Relaxed structures: P63/mmc AuSn(10-10) on Fm-3m KCl(100)

4 cells of AuSn(10-10) on 5 of KCl(100), with [1-210] along [011]; the film is strained by +1.8% and −1.2% in the plane and −0.6% along its normal. The learned potential PET-MAD placed the film on the substrate, for up to three pairs of terminations. DFT then relaxed up to 6 Å on each side of the interface, with the rest of the substrate held and the rest of the film rigid, and the same atoms of each slab alone.

The interface (32 Au, 30 Cl, 30 K and 32 Sn atoms), relaxed in r2SCAN+rVV10:
124
Lattice="4.4126 0 0 0 22.0629 0 0 0 44.8" pbc="T T F"
Cl 4.41 0.002 6.631
Cl 4.41 4.414 6.631
Cl 4.41 8.827 6.631
Cl 4.41 13.239 6.631
Cl 4.41 17.652 6.631
K 2.205 2.208 6.657
K 2.205 6.621 6.657
K 2.205 11.033 6.657
K 2.205 15.446 6.657
K 2.205 19.858 6.657
K 0.007 0.005 9.749
Cl 2.209 2.209 9.749
K 0.007 4.418 9.749
Cl 2.209 6.622 9.749
K 0.007 8.83 9.749
Cl 2.209 11.035 9.749
K 0.007 13.243 9.749
Cl 2.209 15.447 9.749
K 0.007 17.655 9.749
Cl 2.209 19.86 9.749
Cl 0 0 12.873
K 2.206 2.206 12.873
Cl 0 4.413 12.873
K 2.206 6.619 12.873
Cl 0 8.825 12.873
K 2.206 11.031 12.873
Cl 0 13.238 12.873
K 2.206 15.444 12.873
Cl 0 17.65 12.873
K 2.206 19.857 12.873
K 0 0 15.993
Cl 2.206 2.206 15.993
K 0 4.413 15.993
Cl 2.206 6.619 15.993
K 0 8.825 15.993
Cl 2.206 11.031 15.993
K 0 13.238 15.993
Cl 2.206 15.444 15.993
K 0 17.65 15.993
Cl 2.206 19.857 15.993
K 2.183 2.201 19.075
Cl 4.389 4.406 19.073
K 2.183 6.617 19.07
Cl 4.389 8.826 19.062
K 2.184 11.033 19.073
Cl 4.39 13.243 19.13
K 2.185 15.446 19.074
K 2.184 19.852 19.074
Cl 4.39 22.054 19.146
Cl 4.39 17.65 19.178
Cl 2.159 2.236 22.137
Cl 2.156 6.625 22.131
K 4.361 8.77 22.128
Cl 2.157 10.997 22.134
Cl 2.16 15.436 22.134
Cl 2.161 19.858 22.135
K 4.362 4.493 22.151
K 4.365 0.109 22.32
K 4.364 13.119 22.279
K 4.367 17.632 22.409
Sn 2.136 3.743 25.052
Sn 2.136 9.242 25.052
Sn 2.136 14.761 25.064
Sn 2.137 20.284 25.068
Au 4.342 2.354 26.121
Au 4.341 5.13 26.14
Au 4.341 7.86 26.145
Au 4.341 10.632 26.129
Au 4.341 13.363 26.111
Au 4.342 16.157 26.106
Au 4.342 18.887 26.1
Au 4.341 21.686 26.101
Sn 2.135 1.004 27.227
Sn 2.134 6.496 27.231
Sn 2.134 11.983 27.23
Sn 2.135 17.519 27.227
Sn 4.333 3.726 28.64
Sn 4.333 9.258 28.643
Sn 4.333 14.768 28.623
Sn 4.333 20.282 28.618
Au 2.126 2.346 29.782
Au 2.126 5.125 29.79
Au 2.126 7.861 29.787
Au 2.126 10.64 29.783
Au 2.126 13.378 29.79
Au 2.126 16.153 29.78
Au 2.126 18.897 29.781
Au 2.126 21.67 29.788
Sn 4.332 0.978 30.988
Sn 4.332 6.493 30.988
Sn 4.332 12.009 30.988
Sn 4.332 17.525 30.988
Sn 2.126 3.736 32.279
Sn 2.126 9.251 32.279
Sn 2.126 14.767 32.279
Sn 2.126 20.283 32.279
Au 4.333 2.356 33.498
Au 4.332 5.115 33.498
Au 4.333 7.872 33.498
Au 4.332 10.631 33.498
Au 4.333 13.388 33.498
Au 4.332 16.146 33.498
Au 4.333 18.903 33.498
Au 4.332 21.662 33.498
Sn 2.127 0.979 34.615
Sn 2.127 6.494 34.615
Sn 2.127 12.01 34.615
Sn 2.127 17.526 34.615
Sn 4.347 3.736 36.055
Sn 4.347 9.252 36.055
Sn 4.347 14.768 36.055
Sn 4.347 20.283 36.055
Au 2.141 2.362 37.128
Au 2.14 5.106 37.124
Au 2.141 7.878 37.128
Au 2.14 10.622 37.124
Au 2.141 13.394 37.128
Au 2.14 16.137 37.124
Au 2.141 18.909 37.128
Au 2.14 21.653 37.124
Sn 4.348 0.975 38.242
Sn 4.348 6.491 38.242
Sn 4.348 12.007 38.242
Sn 4.348 17.523 38.242

The strained slab of P63/mmc AuSn(10-10) alone (32 Au and 32 Sn atoms), relaxed in r2SCAN+rVV10:
64
Lattice="4.4126 0 0 0 22.0629 0 0 0 26.88" pbc="T T F"
Sn 2.122 3.733 6.811
Sn 2.123 9.249 6.809
Sn 2.125 14.765 6.811
Sn 2.123 20.28 6.809
Au 4.329 2.349 7.953
Au 4.328 5.118 7.953
Au 4.328 7.866 7.953
Au 4.331 10.633 7.952
Au 4.331 13.381 7.954
Au 4.331 16.149 7.953
Au 4.33 18.896 7.953
Au 4.329 21.664 7.951
Sn 2.122 0.976 9.009
Sn 2.121 6.492 9.009
Sn 2.125 12.007 9.01
Sn 2.124 17.523 9.01
Sn 4.322 3.734 10.45
Sn 4.321 9.25 10.45
Sn 4.321 20.281 10.45
Sn 4.322 14.765 10.45
Au 2.116 2.344 11.584
Au 2.116 5.124 11.584
Au 2.114 7.859 11.585
Au 2.115 10.639 11.584
Au 2.115 13.375 11.584
Au 2.115 16.155 11.584
Au 2.115 18.891 11.584
Au 2.114 21.671 11.584
Sn 4.321 0.976 12.785
Sn 4.321 6.492 12.785
Sn 4.321 12.007 12.785
Sn 4.321 17.523 12.785
Sn 2.115 3.734 14.076
Sn 2.115 9.25 14.076
Sn 2.115 14.765 14.076
Sn 2.115 20.281 14.076
Au 4.321 2.355 15.296
Au 4.321 5.113 15.296
Au 4.321 7.87 15.296
Au 4.321 10.629 15.296
Au 4.321 13.386 15.296
Au 4.321 16.145 15.296
Au 4.321 18.902 15.296
Au 4.321 21.66 15.296
Sn 2.115 0.977 16.412
Sn 2.115 6.493 16.412
Sn 2.115 12.008 16.412
Sn 2.115 17.524 16.412
Sn 4.336 3.734 17.853
Sn 4.336 9.25 17.853
Sn 4.336 14.766 17.853
Sn 4.336 20.282 17.853
Au 2.129 2.361 18.926
Au 2.129 5.104 18.921
Au 2.129 7.876 18.926
Au 2.129 10.62 18.921
Au 2.129 13.392 18.926
Au 2.129 16.136 18.921
Au 2.129 18.908 18.926
Au 2.129 21.651 18.921
Sn 4.336 0.974 20.04
Sn 4.336 6.489 20.04
Sn 4.336 12.005 20.04
Sn 4.336 17.521 20.04
